Relaxed point defects in Cu2MgGeSe4 (Pmn21)

Each is one defect in a periodic cell, named by the atoms that it adds and removes. Nearby atoms may have rearranged, and its site needn't be the most stable one. Unless it was free, the lattice is the bulk crystal's, which may come from another functional.

Cu in place of one Mg atom (Cu13Ge6Mg5Se24, charge -1), relaxed in r2SCAN+rVV10:
48
Lattice="0 6.8304 -6.545 7.9962 0 -6.545 -7.9962 -6.8304 -6.545" pbc="T T T"
Se -0.011 -1.128 -17.115
Ge 0.005 1.157 -16.39
Se 0.003 -5.521 -14.023
Se -2.09 -2.335 -13.969
Se -0.004 1.312 -14.006
Se 5.872 4.496 -13.985
Se -3.974 1.129 -13.836
Se 3.993 1.128 -13.811
Cu -2.008 -4.597 -13.086
Ge -4.002 -1.165 -13.119
Mg 0.026 -1.086 -13.131
Cu -2 2.308 -13.098
Cu 2.002 2.288 -13.089
Se -1.894 -4.492 -10.687
Se 1.91 -4.491 -10.691
Se -3.995 -1.326 -10.724
Se 3.998 -1.335 -10.726
Se -1.892 2.324 -10.689
Se 1.901 2.332 -10.686
Se 6.098 2.321 -10.701
Se 3.985 5.508 -10.743
Se -0.003 -1.127 -10.571
Mg -4.01 -5.754 -9.875
Mg 3.993 1.071 -9.862
Cu -6.023 -2.254 -9.808
Cu -1.996 -2.24 -9.757
Cu 1.987 -2.24 -9.756
Mg -3.988 1.081 -9.839
Ge 0.002 1.147 -9.799
Cu 1.934 4.606 -9.821
Cu 5.987 4.571 -9.82
Se -5.869 -2.343 -7.421
Se -1.967 -2.259 -7.373
Se 1.964 -2.28 -7.372
Se -0.021 1.2 -7.423
Se 2.08 4.49 -7.432
Se 3.989 1.117 -7.282
Ge -3.934 -1.179 -6.574
Ge 3.931 -1.188 -6.595
Cu 0.01 -1.056 -6.566
Cu -1.982 2.243 -6.563
Cu 1.957 2.219 -6.566
Mg -0.027 5.742 -6.609
Cu -5.979 -4.601 -6.538
Se 1.899 2.331 -4.167
Se -0.002 -1.131 -4.148
Cu -1.95 -2.227 -3.285
Ge 0 1.108 -3.336

Cu in place of one Ge atom (Cu13Ge5Mg6Se24, charge -3), relaxed in r2SCAN+rVV10:
48
Lattice="0 6.8304 -6.545 7.9962 0 -6.545 -7.9962 -6.8304 -6.545" pbc="T T T"
Se 0.008 -1.173 -17.067
Cu -0.042 1.086 -16.38
Se 0.001 -5.475 -13.987
Se -2.079 -2.284 -14.004
Se 0.004 1.359 -13.991
Se 5.938 4.545 -13.941
Se -3.989 1.132 -13.846
Se 4.005 1.151 -13.837
Mg 0.022 -0.959 -13.152
Ge -3.977 -1.138 -13.108
Cu -2.024 -4.501 -13.048
Cu -1.967 2.216 -13.028
Cu 1.971 2.197 -13.004
Se -1.903 -4.502 -10.7
Se 1.846 -4.503 -10.704
Se -4.02 -1.268 -10.726
Se 3.99 -1.291 -10.743
Se 6.103 2.278 -10.706
Se 4.008 5.496 -10.722
Se -1.946 2.335 -10.63
Se 1.932 2.359 -10.631
Se 0.006 -1.151 -10.541
Mg -3.866 -5.735 -9.878
Cu -6.022 -2.303 -9.873
Cu -2.024 -2.291 -9.876
Ge -0.011 1.148 -9.863
Mg 4.006 1.074 -9.86
Mg -4.143 1.161 -9.891
Cu 6.028 4.552 -9.854
Cu 1.996 -2.32 -9.825
Cu 1.976 4.627 -9.777
Se -5.895 -2.304 -7.466
Se -2.107 -2.37 -7.446
Se 2.13 -2.387 -7.423
Se 0.008 1.278 -7.449
Se 2.086 4.521 -7.391
Se 4.021 1.143 -7.305
Ge -3.986 -1.154 -6.602
Mg 0.007 -1.15 -6.629
Ge 3.992 -1.146 -6.565
Cu -1.992 2.258 -6.558
Cu -5.944 -4.531 -6.502
Cu 2.011 2.237 -6.531
Mg 0.025 5.807 -6.43
Se 1.962 2.248 -4.143
Se -0.015 -1.152 -4.043
Ge 0.022 1.139 -3.276
Cu -2.021 -2.235 -3.246

Cu in place of one Ge atom (Cu13Ge5Mg6Se24, charge -2, atomic moments summing to 0.8 μB), relaxed in r2SCAN+rVV10:
48
Lattice="0 6.8304 -6.545 7.9962 0 -6.545 -7.9962 -6.8304 -6.545" pbc="T T T"
Se -0.048 -1.126 -17.085
Cu -0.006 1.123 -16.361
Se 0.026 -5.482 -14.002
Se -2.083 -2.31 -13.984
Se 2.092 -2.298 -14.005
Se -0.003 1.362 -13.982
Se 5.928 4.534 -13.954
Se -3.978 1.125 -13.845
Se 3.999 1.15 -13.826
Cu -1.99 -4.549 -13.061
Ge -3.982 -1.152 -13.117
Mg 0.005 -0.965 -13.142
Cu -1.972 2.221 -13.015
Cu 1.966 2.217 -13.017
Se 3.999 -1.298 -10.751
Se -1.878 -4.524 -10.714
Se 1.872 -4.501 -10.719
Se -4.014 -1.302 -10.721
Se 6.097 2.28 -10.703
Se 4.002 5.501 -10.72
Se -1.931 2.326 -10.623
Se 1.921 2.352 -10.637
Se 0 -1.143 -10.537
Mg -3.893 -5.732 -9.879
Cu -2.023 -2.32 -9.862
Cu -6.061 -2.239 -9.87
Mg -4.117 1.142 -9.874
Mg 3.998 1.069 -9.853
Cu 1.996 -2.315 -9.839
Ge -0.004 1.15 -9.843
Cu 6.016 4.535 -9.842
Cu 1.979 4.616 -9.781
Se -2.108 -2.366 -7.435
Se 2.135 -2.374 -7.432
Se 0.008 1.283 -7.443
Se 2.087 4.513 -7.397
Se 4.021 1.133 -7.291
Ge 3.999 -1.154 -6.563
Ge -3.993 -1.149 -6.599
Mg 0.014 -1.142 -6.624
Cu -1.998 2.258 -6.557
Cu -5.926 -4.536 -6.514
Cu 2.015 2.241 -6.529
Mg 0.015 5.792 -6.471
Se 1.938 2.306 -4.141
Se -0.004 -1.141 -4.039
Cu -2.009 -2.237 -3.257
Ge 0.018 1.144 -3.289

Mg in place of one Se atom (Cu12Ge6Mg7Se23, charge +2), relaxed in r2SCAN+rVV10:
48
Lattice="0 6.8304 -6.545 7.9962 0 -6.545 -7.9962 -6.8304 -6.545" pbc="T T T"
Se -0.076 -1.037 -16.978
Ge 0.361 1.342 -16.547
Se 0.088 1.556 -14.141
Se -0.005 -5.642 -13.953
Se -2.114 -2.331 -13.932
Se -3.841 1.069 -13.856
Se 5.886 4.442 -13.896
Se 1.905 -2.28 -13.83
Se 4.004 1.093 -13.729
Mg -0.201 -0.738 -13.305
Ge -4.073 -1.211 -13.109
Cu -1.919 2.291 -13.08
Cu -1.961 -4.575 -13.018
Cu 2.038 2.283 -13.044
Mg 0.404 -3.567 -11.917
Se -4.273 -1.306 -10.729
Se -0.194 -1.141 -10.669
Se -1.77 2.339 -10.703
Se 2.07 2.315 -10.683
Se 3.938 5.454 -10.71
Se -1.885 -4.45 -10.637
Se 3.914 -1.494 -10.627
Se 6.121 2.33 -10.62
Mg -3.948 -5.805 -9.907
Cu -2.249 -2.177 -9.809
Mg 4.092 0.965 -9.787
Ge 0.158 1.224 -9.841
Cu 1.904 4.563 -9.822
Cu 5.945 4.606 -9.779
Cu -6.224 -2.37 -9.714
Cu 1.809 -1.821 -9.682
Mg -3.189 0.605 -9.534
Se 0.019 1.305 -7.456
Se -2.211 -2.318 -7.422
Se 2.075 -2.303 -7.397
Se 2.056 4.442 -7.436
Cu -5.861 -4.638 -7.291
Se 4.049 1.116 -7.225
Mg -0.057 -1.098 -6.573
Ge -4.063 -1.18 -6.451
Ge 4.006 -1.17 -6.535
Cu -1.975 2.204 -6.457
Cu 2.032 2.211 -6.511
Mg -0.002 5.609 -6.424
Se 1.907 2.28 -4.115
Se -0.087 -1.173 -4.001
Ge -0.002 1.104 -3.303
Cu -2.033 -2.298 -3.17

Mg in place of one Se atom (Cu12Ge6Mg7Se23, charge -2), loosely relaxed in r2SCAN+rVV10:
48
Lattice="0 6.8304 -6.545 7.9962 0 -6.545 -7.9962 -6.8304 -6.545" pbc="T T T"
Se -0.029 -1.486 -17.541
Ge 0.111 0.5 -16.271
Se 0.072 -5.521 -13.978
Se 1.653 -2.202 -13.994
Se 5.855 4.419 -13.985
Se -1.861 -2.127 -13.882
Se 3.613 1.225 -13.731
Se -3.749 1.287 -13.709
Mg 0.017 -0.26 -13.265
Cu -1.88 -4.441 -13.064
Ge -3.887 -1.072 -13.081
Cu -1.216 2.129 -13.043
Cu 1.277 2.113 -13.04
Se 1.851 -4.574 -10.688
Se -4.001 -1.309 -10.651
Se 3.907 -1.305 -10.656
Se -1.898 2.286 -10.665
Se 6.057 2.272 -10.654
Se 4.05 5.537 -10.661
Se -1.762 -4.639 -10.646
Se 0.015 -1.088 -10.649
Se 1.856 2.322 -10.628
Cu -6.068 -2.254 -9.814
Cu -1.956 -2.254 -9.836
Mg 3.952 1.045 -9.792
Cu 2.008 4.592 -9.81
Mg -3.904 -5.723 -9.738
Cu 1.949 -2.229 -9.689
Mg -4.053 1.13 -9.731
Ge -0.025 1.137 -9.748
Cu 6.05 4.567 -9.73
Mg 0.013 -3.812 -8.705
Se -1.838 -2.439 -7.421
Se -0.087 1.394 -7.356
Se 2.251 4.482 -7.44
Se 2.005 -2.36 -7.281
Se 4.092 1.241 -7.228
Mg 0.041 5.649 -6.955
Ge -4.172 -1.238 -6.656
Cu -5.896 -4.472 -6.579
Ge 4.034 -1.115 -6.544
Mg -0.001 -1.01 -6.497
Cu -2.263 2.151 -6.518
Cu 2.021 2.212 -6.504
Se 1.965 2.263 -4.114
Se -0.035 -1.136 -3.927
Cu -2.098 -2.296 -3.279
Ge 0.01 1.174 -3.267

Mg in place of one Se atom (Cu12Ge6Mg7Se23, charge -4), loosely relaxed in r2SCAN+rVV10:
48
Lattice="0 6.8304 -6.545 7.9962 0 -6.545 -7.9962 -6.8304 -6.545" pbc="T T T"
Se -0.08 -1.44 -17.555
Ge 0.478 0.454 -16.263
Se 0.11 -5.515 -14.006
Se 1.673 -2.195 -14.014
Se -1.834 -2.052 -13.971
Se 5.97 4.333 -13.932
Se -3.749 1.224 -13.816
Se 3.676 1.183 -13.72
Mg -0.006 -0.337 -13.204
Ge -3.898 -1.105 -13.145
Cu -1.679 -4.246 -12.991
Cu -1.403 1.945 -12.967
Cu 1.114 1.971 -12.932
Se 2.024 -4.641 -10.826
Se 4.004 5.523 -10.775
Se -3.994 -1.347 -10.704
Se 6.069 2.262 -10.652
Se -1.636 -4.691 -10.622
Se -0.04 -1.153 -10.626
Se -1.887 2.268 -10.598
Se 1.862 2.282 -10.601
Se 3.818 -1.235 -10.303
Mg -3.842 -5.795 -9.884
Cu 1.988 4.595 -9.864
Cu -1.992 -2.363 -9.826
Cu -6.107 -2.173 -9.837
Cu 5.965 4.573 -9.812
Cu 1.82 -2.437 -9.732
Mg -3.984 1.059 -9.688
Ge -0.002 1.074 -9.718
Mg 3.98 1.159 -9.567
Mg -0.157 -4.01 -8.55
Se 2.214 4.495 -7.478
Se -2.039 -2.59 -7.42
Se 1.723 -2.735 -7.35
Se 0.005 1.23 -7.313
Se 4.273 1.533 -7.099
Mg 0.022 5.666 -6.975
Ge 3.916 -1.065 -6.824
Cu -5.832 -4.483 -6.688
Mg -0.103 -1.223 -6.564
Cu -2.167 2.065 -6.499
Cu 2.053 2.224 -6.508
Ge -4.185 -1.238 -6.412
Se 1.993 2.3 -4.113
Se -0.067 -1.147 -3.977
Ge 0.033 1.17 -3.295
Cu -2.108 -2.279 -3.214

Mg in place of one Se atom (Cu12Ge6Mg7Se23, charge -1, atomic moments summing to 0.7 μB), loosely relaxed in r2SCAN+rVV10:
48
Lattice="0 6.8304 -6.545 7.9962 0 -6.545 -7.9962 -6.8304 -6.545" pbc="T T T"
Se -0.023 -1.482 -17.509
Ge 0.102 0.517 -16.271
Se 0.078 -5.499 -13.981
Se 1.81 -2.187 -13.962
Se 5.84 4.443 -13.985
Se -1.874 -2.13 -13.888
Se -3.742 1.247 -13.713
Se 3.623 1.229 -13.734
Mg 0.036 -0.265 -13.274
Cu -1.891 -4.438 -13.067
Ge -3.884 -1.084 -13.082
Cu -1.234 2.187 -13.029
Cu 1.274 2.18 -13.043
Se 1.842 -4.589 -10.697
Se -4.003 -1.318 -10.671
Se 3.925 -1.335 -10.701
Se -1.895 2.272 -10.657
Se 4.038 5.511 -10.683
Se -1.776 -4.644 -10.645
Se 0.001 -1.098 -10.645
Se 1.856 2.304 -10.631
Se 6.056 2.267 -10.649
Cu -6.059 -2.256 -9.801
Cu -1.973 -2.268 -9.829
Mg 3.957 1.034 -9.8
Mg -4.054 1.118 -9.761
Cu 2.011 4.57 -9.798
Mg -3.918 -5.746 -9.746
Cu 1.945 -2.255 -9.741
Ge -0.022 1.128 -9.732
Cu 6.038 4.562 -9.734
Mg -0.016 -3.797 -8.722
Se -1.967 -2.41 -7.394
Se 2.266 4.477 -7.427
Se 2.009 -2.344 -7.316
Se -0.093 1.385 -7.348
Se 4.083 1.214 -7.227
Mg 0.05 5.67 -6.929
Cu -5.862 -4.486 -6.591
Ge -4.132 -1.152 -6.624
Ge 4.028 -1.112 -6.542
Mg -0.032 -1.026 -6.483
Cu -2.256 2.182 -6.51
Cu 2.016 2.208 -6.494
Se 1.963 2.264 -4.107
Se -0.023 -1.147 -3.914
Cu -2.079 -2.304 -3.285
Ge 0.011 1.17 -3.267

Mg in place of one Cu atom (Cu11Ge6Mg7Se24, charge +1), loosely relaxed in r2SCAN+rVV10:
48
Lattice="0 6.8304 -6.545 7.9962 0 -6.545 -7.9962 -6.8304 -6.545" pbc="T T T"
Se -0.033 -1.123 -17.104
Ge -0.021 1.151 -16.377
Se -0.078 -5.597 -14.028
Se -2.08 -2.352 -13.971
Se 2.075 -2.188 -14.002
Se 0.012 1.36 -14.002
Se 5.879 4.474 -13.984
Se -3.874 1.06 -13.902
Se 4.029 1.148 -13.804
Cu -2.021 -4.576 -13.061
Ge -3.994 -1.224 -13.123
Mg -0.055 -1.01 -13.099
Cu 2.032 2.244 -13.076
Cu -1.974 2.289 -13.06
Se -1.877 -4.464 -10.69
Se -4.007 -1.339 -10.744
Se 3.988 -1.322 -10.717
Se -1.891 2.331 -10.683
Se 1.914 2.336 -10.699
Se 6.099 2.328 -10.682
Se 3.988 5.483 -10.742
Se 1.936 -4.496 -10.594
Se -0.019 -1.109 -10.544
Mg -3.976 -5.769 -9.953
Cu -6.042 -2.228 -9.852
Cu -2.005 -2.223 -9.792
Cu 1.967 -2.193 -9.787
Mg -3.943 1.041 -9.82
Mg 3.993 1.081 -9.835
Ge 0.017 1.176 -9.833
Cu 1.967 4.578 -9.815
Cu 5.984 4.571 -9.81
Se 0.005 1.334 -7.452
Se -2.108 -2.32 -7.416
Se 2.088 -2.338 -7.413
Se 2.1 4.463 -7.434
Se 4.005 1.111 -7.26
Mg -5.955 -4.562 -6.587
Ge 3.995 -1.179 -6.576
Mg 0.006 -1.067 -6.597
Mg -0.02 5.661 -6.586
Ge -3.964 -1.112 -6.541
Cu 2.016 2.226 -6.519
Cu -1.985 2.256 -6.518
Se 1.908 2.343 -4.133
Se -0.014 -1.14 -4.022
Cu -2.007 -2.253 -3.273
Ge -0.001 1.14 -3.343

Ge in place of one Se atom (Cu12Ge7Mg6Se23, charge -2), relaxed in r2SCAN+rVV10:
48
Lattice="0 6.8304 -6.545 7.9962 0 -6.545 -7.9962 -6.8304 -6.545" pbc="T T T"
Se -0.011 -1.037 -17.157
Ge 0.067 1.264 -16.371
Se 0.027 -5.521 -14.063
Se 1.965 -2.244 -13.991
Se -1.91 -2.08 -13.954
Ge -0.033 1.836 -14.009
Se -3.981 1.117 -13.932
Se 5.929 4.502 -13.943
Se 4.138 1.157 -13.782
Cu -1.871 -4.362 -13.189
Ge -3.954 -1.142 -13.148
Mg 0.172 -0.644 -13.016
Cu -2.065 2.13 -12.968
Cu 1.994 1.614 -12.88
Se 1.972 -4.538 -10.898
Se -1.856 -4.471 -10.804
Se 3.993 5.49 -10.801
Se -4.004 -1.292 -10.745
Se 3.933 -1.311 -10.657
Se 6.131 2.387 -10.654
Se -1.891 2.306 -10.59
Se 1.922 2.298 -10.594
Se -0.054 -1.149 -10.494
Mg -3.917 -5.796 -9.997
Cu 1.919 -2.391 -9.816
Cu -6.049 -2.178 -9.843
Mg -4.039 1.097 -9.812
Mg 4.052 1.103 -9.761
Cu 2 4.623 -9.81
Cu 6 4.687 -9.799
Cu -2.061 -2.31 -9.749
Ge 0.024 1.113 -9.747
Se 1.567 -3.021 -7.5
Se -2.299 -2.465 -7.359
Se 0.085 1.164 -7.357
Se 2.135 4.493 -7.417
Se 4.153 1.268 -7.256
Ge 3.756 -1.198 -6.766
Cu -5.944 -4.548 -6.726
Mg -0.11 -1.313 -6.646
Mg 0 5.749 -6.623
Ge -4.092 -1.14 -6.543
Cu 2.084 2.221 -6.532
Cu -1.845 2.294 -6.484
Se -0.014 -1.135 -4.06
Se 1.952 2.364 -4.145
Ge 0.032 1.164 -3.346
Cu -2.01 -2.231 -3.234

Ge in place of one Cu atom (Cu11Ge7Mg6Se24, charge +3), relaxed in r2SCAN+rVV10:
48
Lattice="0 6.8304 -6.545 7.9962 0 -6.545 -7.9962 -6.8304 -6.545" pbc="T T T"
Se -0.022 -1.161 -17.043
Ge -0.082 1.117 -16.386
Se -0.046 -5.524 -13.975
Se -2.157 -2.305 -13.991
Se 2.08 -2.324 -13.952
Se 0.027 1.347 -14.02
Se 5.883 4.453 -13.976
Se -3.914 1.143 -13.858
Se 3.956 1.11 -13.807
Ge -4.076 -1.256 -13.065
Mg -0.115 -1.03 -13.092
Cu -1.948 2.285 -13.078
Cu 2.009 2.288 -13.052
Cu -2.015 -4.529 -13.033
Se 3.978 5.487 -10.764
Se 1.939 -4.477 -10.666
Se -1.888 -4.434 -10.66
Se -4.039 -1.333 -10.694
Se 4.016 -1.331 -10.694
Se -1.846 2.349 -10.699
Se 1.93 2.349 -10.691
Se 6.111 2.337 -10.697
Se -0.021 -1.104 -10.555
Mg -3.998 -5.766 -10
Mg 4.005 1.093 -9.851
Cu -6.044 -2.301 -9.786
Cu -2.011 -2.181 -9.79
Cu 1.97 -2.193 -9.829
Mg -3.856 1.052 -9.821
Ge 0.045 1.18 -9.837
Cu 1.97 4.586 -9.821
Cu 5.954 4.561 -9.832
Se 2.094 -2.333 -7.458
Se 0.008 1.349 -7.463
Se -2.071 -2.315 -7.423
Se 2.053 4.476 -7.444
Se 4.064 1.117 -7.278
Ge -5.965 -4.607 -6.565
Ge 4.006 -1.185 -6.598
Mg 0.037 -1.046 -6.591
Cu 2.049 2.218 -6.59
Ge -3.891 -1.131 -6.496
Cu -2.033 2.216 -6.549
Mg -0.043 5.635 -6.522
Se 1.917 2.349 -4.194
Se -0.005 -1.134 -4.002
Ge 0.024 1.155 -3.412
Cu -1.981 -2.254 -3.254

Ge in place of one Cu atom (Cu11Ge7Mg6Se24, charge +1), relaxed in r2SCAN+rVV10:
48
Lattice="0 6.8304 -6.545 7.9962 0 -6.545 -7.9962 -6.8304 -6.545" pbc="T T T"
Se -0.155 -1.121 -17.095
Ge -0.148 1.112 -16.241
Se 1.999 -1.934 -14.174
Se -3.731 0.893 -14.112
Se 0.255 -5.414 -13.962
Se -2.084 -2.452 -13.966
Se 5.95 4.526 -13.972
Se -0.057 1.399 -13.873
Se 4.093 1.238 -13.76
Ge -3.995 -1.295 -13.176
Cu -1.822 -4.665 -13.052
Mg -0.151 -1.008 -13.058
Cu 2.033 2.227 -13.069
Cu -2.104 2.292 -12.995
Se -4.028 -1.293 -10.798
Se 3.942 5.42 -10.76
Se -1.912 -4.467 -10.682
Se 3.906 -1.366 -10.743
Se 1.893 2.293 -10.683
Se -1.939 2.344 -10.627
Se 6.118 2.275 -10.646
Se 1.794 -4.607 -10.535
Se -0.075 -1.151 -10.518
Mg -4.008 -5.804 -10.117
Cu -6.097 -2.168 -10.005
Cu 1.904 -2.298 -9.8
Cu -2.089 -2.242 -9.779
Mg 3.986 1.028 -9.83
Mg -4.009 1.061 -9.777
Ge -0.018 1.141 -9.829
Cu 1.919 4.535 -9.815
Cu 5.915 4.497 -9.797
Se 2.076 -2.351 -7.423
Se -2.185 -2.319 -7.402
Se 0.052 1.282 -7.449
Se 2.056 4.445 -7.435
Se 4.134 1.077 -7.253
Ge 4.005 -1.226 -6.587
Mg -0.03 -1.11 -6.563
Ge -4.015 -1.037 -6.567
Cu 2.109 2.172 -6.604
Mg 0.028 5.812 -6.562
Ge -5.498 -4.3 -6.503
Cu -1.87 2.312 -6.492
Se 1.923 2.382 -4.216
Se -0.03 -1.114 -3.973
Cu -2.059 -2.205 -3.271
Ge 0.078 1.183 -3.309

Ge in place of one Cu atom (Cu11Ge7Mg6Se24, charge +2, atomic moments summing to 0.7 μB), relaxed in r2SCAN+rVV10:
48
Lattice="0 6.8304 -6.545 7.9962 0 -6.545 -7.9962 -6.8304 -6.545" pbc="T T T"
Se -0.036 -1.132 -17.075
Ge -0.059 1.135 -16.352
Se -0.104 -5.582 -14.022
Se -2.108 -2.363 -13.985
Se 2.066 -2.179 -14.012
Se 0.032 1.344 -13.98
Se 5.88 4.473 -13.986
Se -3.794 1.042 -13.937
Se 4.004 1.147 -13.807
Ge -4.014 -1.254 -13.111
Mg -0.105 -1.027 -13.079
Cu -1.946 2.294 -13.06
Cu 2.03 2.276 -13.054
Cu -2.032 -4.571 -13.036
Se 3.983 5.477 -10.753
Se -1.877 -4.442 -10.668
Se -4.022 -1.333 -10.738
Se 3.992 -1.332 -10.711
Se -1.869 2.344 -10.683
Se 1.928 2.341 -10.688
Se 6.1 2.329 -10.697
Se 1.926 -4.489 -10.557
Se -0.025 -1.104 -10.538
Mg -3.982 -5.77 -10.012
Cu -6.046 -2.254 -9.838
Cu -2.019 -2.193 -9.786
Cu 1.962 -2.189 -9.796
Mg -3.897 1.041 -9.82
Mg 4.002 1.078 -9.839
Ge 0.032 1.182 -9.833
Cu 1.966 4.582 -9.82
Cu 5.969 4.559 -9.823
Se 0.007 1.345 -7.457
Se -2.104 -2.315 -7.417
Se 2.084 -2.33 -7.424
Se 2.081 4.474 -7.443
Se 4.016 1.111 -7.264
Ge -5.925 -4.593 -6.587
Ge 3.997 -1.185 -6.584
Mg 0.008 -1.052 -6.6
Mg -0.028 5.645 -6.552
Ge -3.938 -1.105 -6.522
Cu -2.002 2.249 -6.539
Cu 2.025 2.232 -6.545
Se 1.905 2.346 -4.152
Se -0.01 -1.142 -4.022
Ge 0 1.138 -3.381
Cu -1.996 -2.247 -3.268

Ge in place of one Mg atom (Cu24Ge13Mg11Se48, charge +2), relaxed in r2SCAN+rVV10:
96
Lattice="7.9962 6.8304 -6.545 -7.9962 6.8304 -6.545 0 13.6608 6.545" pbc="T T T"
Se -0.009 12.569 -10.587
Ge -0.001 14.833 -9.864
Cu -1.999 11.455 -9.821
Cu 1.972 11.452 -9.811
Se 0.001 8.131 -7.488
Se -0.002 14.948 -7.476
Se -2.098 11.295 -7.435
Se 2.095 11.293 -7.429
Se -1.991 18.161 -7.422
Se 1.985 18.158 -7.423
Se -0.002 21.706 -7.434
Se -4.014 7.915 -7.281
Se 4.015 7.912 -7.282
Se -3.993 14.768 -7.295
Se 3.991 14.768 -7.292
Cu -2.01 9.041 -6.558
Cu 2.014 9.037 -6.556
Ge -3.993 12.476 -6.586
Mg -0.001 12.547 -6.601
Ge 3.993 12.475 -6.584
Cu -1.998 15.889 -6.558
Cu 1.994 15.885 -6.554
Ge -0.002 19.405 -6.583
Mg -0.005 26.267 -6.616
Cu -5.994 9.068 -6.528
Cu 5.992 9.07 -6.53
Se -4.008 5.482 -4.214
Se 3.983 5.481 -4.215
Se -1.91 9.175 -4.17
Se 1.906 9.174 -4.169
Se -4.011 12.32 -4.191
Se 4.003 12.316 -4.188
Se -1.907 15.997 -4.168
Se 1.901 15.995 -4.164
Se -4.006 19.178 -4.182
Se 3.982 19.177 -4.183
Se -1.924 22.86 -4.155
Se 1.917 22.86 -4.154
Se -6.086 9.18 -4.138
Se 6.083 9.18 -4.139
Se -6.09 16.008 -4.139
Se 6.082 16.007 -4.14
Se -0.009 19.373 -4.106
Se -0.008 5.733 -4.007
Se -0.004 12.548 -4.02
Cu -1.998 4.596 -3.284
Cu 1.973 4.592 -3.277
Mg -3.99 7.882 -3.336
Mg 3.989 7.881 -3.338
Ge -0.002 8.017 -3.328
Cu -6.045 11.434 -3.266
Cu -1.991 11.419 -3.28
Cu 1.977 11.418 -3.277
Cu 6.04 11.432 -3.267
Mg -3.988 14.718 -3.342
Mg 3.984 14.714 -3.341
Ge -0.003 14.825 -3.32
Cu -6.034 18.271 -3.281
Cu -1.986 18.253 -3.302
Cu 1.959 18.253 -3.298
Cu 6.008 18.272 -3.288
Mg -4.022 21.59 -3.304
Mg 4.018 21.589 -3.306
Ge -0.004 21.736 -3.331
Se -0.001 1.341 -0.94
Se -2.109 4.474 -0.899
Se 2.108 4.472 -0.896
Se -0.002 8.176 -0.936
Se -2.165 11.29 -0.894
Se 2.161 11.287 -0.892
Se -0.005 14.948 -0.934
Se -5.926 18.124 -0.899
Se -2.082 18.141 -0.918
Se 2.075 18.137 -0.915
Se 5.918 18.121 -0.902
Se -4.012 14.788 -0.757
Se 4.004 14.788 -0.756
Mg -0.001 5.751 -0.146
Mg -0.001 12.535 -0.093
Ge -4.005 19.291 -0.053
Ge 3.999 19.288 -0.054
Cu -2.012 9.057 0.011
Cu 2.01 9.053 0.013
Ge -4.002 12.538 -0.011
Ge 3.995 12.539 -0.01
Cu -6.018 15.883 0.002
Cu -2.002 15.9 -0.02
Cu 1.992 15.896 -0.017
Cu 6.011 15.877 0.002
Mg -0.002 19.395 -0.025
Se -0.003 5.71 2.445
Se -1.906 16.018 2.368
Se 1.899 16.016 2.37
Se -0.009 12.569 2.489
Ge -0.003 7.967 3.146
Ge -0.004 14.849 3.213

One Cu vacancy (Cu23Ge12Mg12Se48, charge -1), relaxed in r2SCAN+rVV10:
95
Lattice="7.9962 6.8304 -6.545 -7.9962 6.8304 -6.545 0 13.6608 6.545" pbc="T T T"
Se -0.02 12.575 -10.564
Cu -1.989 11.418 -9.786
Cu 1.971 11.443 -9.814
Ge 0.014 14.854 -9.835
Se -0.01 8.149 -7.451
Se 0 21.805 -7.457
Se -2.087 11.296 -7.398
Se 2.1 11.303 -7.422
Se -0.004 14.977 -7.438
Se -2.093 18.136 -7.418
Se 2.095 18.122 -7.432
Se 4.013 7.932 -7.272
Se -3.992 14.758 -7.276
Se 3.995 14.756 -7.309
Se -4.106 7.933 -7.205
Cu -2.07 9.013 -6.554
Ge -4.023 12.465 -6.594
Ge 4.016 12.479 -6.592
Mg 0.003 12.573 -6.594
Mg 0.007 19.402 -6.596
Mg 0.019 26.363 -6.604
Cu 2.011 9.05 -6.528
Cu 6.057 9.013 -6.55
Cu -2.01 15.892 -6.52
Cu 2.013 15.881 -6.529
Se -6.173 9.147 -4.261
Se -3.989 5.503 -4.181
Se 3.99 5.491 -4.169
Se -1.929 9.159 -4.151
Se -4.017 12.332 -4.19
Se 3.991 12.337 -4.194
Se -4.005 19.179 -4.168
Se 3.994 19.161 -4.182
Se 1.891 9.17 -4.134
Se 6.073 9.16 -4.141
Se -6.096 16.013 -4.135
Se -1.915 16.012 -4.132
Se 1.904 16.008 -4.14
Se 6.088 16.011 -4.141
Se -1.924 22.825 -4.132
Se 1.894 22.841 -4.135
Se 0.014 5.722 -4.005
Se -0.014 12.556 -4.012
Se -0.01 19.387 -4.018
Mg -4.094 7.933 -3.366
Cu -1.982 4.595 -3.254
Mg 3.988 7.895 -3.3
Ge -0.023 7.997 -3.293
Cu -6.021 11.337 -3.291
Cu -2.007 11.411 -3.268
Cu 1.975 11.428 -3.258
Cu 6.007 11.419 -3.271
Mg -4.005 14.72 -3.319
Mg 3.999 14.733 -3.318
Ge -0.004 14.834 -3.303
Cu 1.974 18.262 -3.257
Mg 3.995 21.567 -3.308
Ge -0.009 21.663 -3.298
Cu 1.99 4.581 -3.2
Cu -6.02 18.266 -3.239
Cu -1.998 18.262 -3.242
Cu 6.012 18.266 -3.247
Mg -4.012 21.573 -3.212
Se 0.128 1.434 -0.924
Se -2.075 4.456 -0.863
Se -0.002 8.124 -0.898
Se -2.083 11.304 -0.874
Se 2.097 11.312 -0.864
Se 0.007 14.983 -0.913
Se -2.083 18.128 -0.859
Se 2.105 18.148 -0.871
Se 5.94 18.163 -0.855
Se 2.15 4.377 -0.832
Se -5.91 18.153 -0.848
Se -4.002 14.753 -0.738
Se 4.003 14.769 -0.743
Mg 0.082 5.69 -0.077
Cu -2.014 9.05 0.012
Cu 2.009 9.052 0.019
Ge -3.999 12.47 -0.034
Ge 4.005 12.494 -0.016
Mg 0.003 12.587 -0.031
Cu -5.987 15.897 0.02
Cu -2.01 15.88 0.014
Cu 2.015 15.897 0.019
Cu 5.991 15.905 0.02
Ge -3.984 19.339 -0.033
Ge 4.017 19.314 -0.015
Mg 0.001 19.407 -0.036
Se -1.921 16.006 2.399
Se 1.902 15.998 2.399
Se 0.008 5.716 2.522
Se -0.002 12.58 2.542
Ge -0.002 7.99 3.237
Ge -0.017 14.855 3.286
